Relaxed structures: P-3m1 CaI2(0001) on Fd-3m Si(110)

5 cells of CaI2(0001) on 4 of Si(110), with [1-100] along [1-10]; the film is strained by −0.9% and −2.9% in the plane and +1.7% along its normal. The learned potential PET-MAD placed the film on the substrate, for up to three pairs of terminations. DFT then relaxed up to 6 Å on each side of the interface, with the rest of the substrate held and the rest of the film rigid, and the same atoms of each slab alone.

The interface (15 Ca, 8 H, 30 I and 96 Si atoms), relaxed in r2SCAN+rVV10:
149
Lattice="-7.6806 0 0 -3.8403 -10.862 0 0 0 57.6" pbc="T T F"
H -7.673 -8.639 6.997
H -3.832 -8.639 6.997
H -9.589 -6.282 6.997
H -5.749 -6.282 6.997
H -7.673 -3.208 6.997
H -3.832 -3.208 6.997
H -5.749 -0.851 6.997
H -1.909 -0.851 6.997
Si -9.593 -10.842 8.212
Si -5.753 -10.842 8.212
Si -7.672 -9.507 8.213
Si -3.832 -9.507 8.213
Si -5.753 -5.411 8.212
Si -1.913 -5.411 8.212
Si -7.672 -4.076 8.213
Si -3.832 -4.076 8.213
Si -7.675 -8.139 10.113
Si -3.834 -8.139 10.113
Si -9.594 -6.785 10.111
Si -5.754 -6.785 10.111
Si -7.675 -2.708 10.113
Si -3.835 -2.708 10.113
Si -5.754 -1.354 10.111
Si -1.913 -1.354 10.111
Si -9.598 -10.858 12.027
Si -5.758 -10.858 12.027
Si -7.677 -9.503 12.025
Si -3.836 -9.503 12.025
Si -9.598 -5.427 12.027
Si -5.758 -5.427 12.027
Si -7.677 -4.072 12.025
Si -3.836 -4.072 12.025
Si -7.681 -8.146 13.94
Si -3.84 -8.146 13.94
Si -9.601 -6.789 13.94
Si -5.76 -6.789 13.94
Si -7.681 -2.716 13.94
Si -3.84 -2.716 13.94
Si -5.76 -1.358 13.94
Si -1.92 -1.358 13.94
Si -7.681 -9.504 15.86
Si -3.84 -9.504 15.86
Si -5.76 -5.431 15.86
Si -1.92 -5.431 15.86
Si -7.681 -4.073 15.86
Si -3.84 -4.073 15.86
Si -5.76 0 15.86
Si -1.92 0 15.86
Si -7.681 -8.146 17.78
Si -3.84 -8.146 17.78
Si -9.601 -6.789 17.78
Si -5.76 -6.789 17.78
Si -7.681 -2.716 17.78
Si -3.84 -2.716 17.78
Si -5.76 -1.358 17.78
Si -1.92 -1.358 17.78
Si -7.681 -9.504 19.7
Si -3.84 -9.504 19.7
Si -5.76 -5.431 19.7
Si -1.92 -5.431 19.7
Si -7.681 -4.073 19.7
Si -3.84 -4.073 19.7
Si -5.76 0 19.7
Si -1.92 0 19.7
Si -7.681 -8.146 21.62
Si -3.84 -8.146 21.62
Si -9.601 -6.789 21.62
Si -5.76 -6.789 21.62
Si -7.681 -2.716 21.62
Si -3.84 -2.716 21.62
Si -5.76 -1.358 21.62
Si -1.92 -1.358 21.62
Si -7.681 -9.504 23.541
Si -3.84 -9.504 23.541
Si -5.76 -5.431 23.541
Si -1.92 -5.431 23.541
Si -7.681 -4.073 23.541
Si -3.84 -4.073 23.541
Si -5.76 0 23.541
Si -1.92 0 23.541
Si -7.683 -8.162 25.48
Si -3.841 -8.162 25.48
Si -9.602 -6.797 25.462
Si -5.762 -6.8 25.46
Si -7.68 -2.732 25.48
Si -3.843 -2.732 25.48
Si -5.762 -1.365 25.464
Si -1.921 -1.369 25.46
Si -9.604 -10.827 27.39
Si -5.763 -10.822 27.379
Si -7.684 -9.48 27.435
Si -3.842 -9.479 27.435
Si -5.763 -5.401 27.387
Si -1.923 -5.389 27.383
Si -7.68 -4.05 27.435
Si -3.846 -4.05 27.435
Si -9.605 -7.179 28.832
Si -5.765 -7.192 28.836
Si -5.766 -1.757 28.84
Si -1.926 -1.748 28.828
Si -7.692 -8.328 29.516
Si -3.838 -8.327 29.516
Si -7.691 -2.894 29.513
Si -3.841 -2.894 29.514
I -9.566 -10.807 32.777
I -9.573 -6.426 32.789
I -5.748 -4.303 32.825
I -5.765 -8.628 32.886
I -1.912 -2.07 32.864
Ca -3.188 -8.625 34.6
Ca -3.206 -4.278 34.627
Ca -7.027 -2.102 34.62
Ca -7.056 -10.789 34.678
Ca -7.045 -6.441 34.658
I -4.473 -10.788 36.437
I -4.478 -6.458 36.435
I -8.344 -4.262 36.44
I -8.362 -8.61 36.453
I -4.506 -2.117 36.452
I -9.646 -10.796 39.892
I -5.805 -8.624 39.892
I -9.646 -6.451 39.892
I -5.805 -4.279 39.892
I -1.965 -2.107 39.892
Ca -7.097 -10.795 41.708
Ca -3.257 -8.622 41.708
Ca -7.097 -6.45 41.708
Ca -3.257 -4.278 41.708
Ca -7.097 -2.105 41.708
I -4.549 -10.793 43.525
I -8.389 -8.621 43.525
I -4.549 -6.449 43.525
I -8.389 -4.276 43.525
I -4.549 -2.104 43.525
I -9.688 -10.797 46.997
I -5.848 -8.624 46.997
I -9.688 -6.452 46.997
I -5.848 -4.279 46.997
I -2.007 -2.107 46.997
Ca -7.141 -10.797 48.809
Ca -3.301 -8.624 48.809
Ca -7.141 -6.452 48.809
Ca -3.301 -4.28 48.809
Ca -7.141 -2.107 48.809
I -4.595 -10.795 50.614
I -8.436 -8.623 50.614
I -4.595 -6.45 50.614
I -8.436 -4.278 50.614
I -4.595 -2.106 50.614

The strained slab of P-3m1 CaI2(0001) alone (15 Ca and 30 I atoms), relaxed in r2SCAN+rVV10:
45
Lattice="-7.6806 0 0 -3.8403 -10.862 0 0 0 32" pbc="T T F"
I -9.598 -10.829 7.099
I -5.759 -8.657 7.1
I -9.599 -6.484 7.096
I -5.763 -4.311 7.096
I -1.919 -2.14 7.098
Ca -7.052 -10.829 8.908
Ca -3.213 -8.656 8.906
Ca -7.054 -6.485 8.906
Ca -3.214 -4.312 8.9
Ca -7.054 -2.138 8.908
I -4.509 -10.823 10.721
I -8.348 -8.654 10.719
I -4.509 -6.481 10.717
I -8.352 -4.309 10.716
I -4.508 -2.14 10.717
I -9.656 -10.828 14.182
I -5.816 -8.656 14.182
I -9.656 -6.483 14.182
I -5.816 -4.311 14.182
I -1.976 -2.139 14.182
Ca -7.108 -10.827 15.998
Ca -3.268 -8.654 15.998
Ca -7.108 -6.482 15.998
Ca -3.268 -4.31 15.998
Ca -7.108 -2.137 15.998
I -4.56 -10.825 17.814
I -8.401 -8.653 17.814
I -4.56 -6.481 17.814
I -8.401 -4.308 17.814
I -4.56 -2.136 17.814
I -9.699 -10.829 21.286
I -5.859 -8.656 21.286
I -9.699 -6.484 21.286
I -5.859 -4.311 21.286
I -2.018 -2.139 21.286
Ca -7.152 -10.829 23.098
Ca -3.312 -8.656 23.098
Ca -7.152 -6.484 23.098
Ca -3.312 -4.312 23.098
Ca -7.152 -2.139 23.098
I -4.606 -10.827 24.904
I -8.447 -8.655 24.904
I -4.606 -6.482 24.904
I -8.447 -4.31 24.904
I -4.606 -2.138 24.904
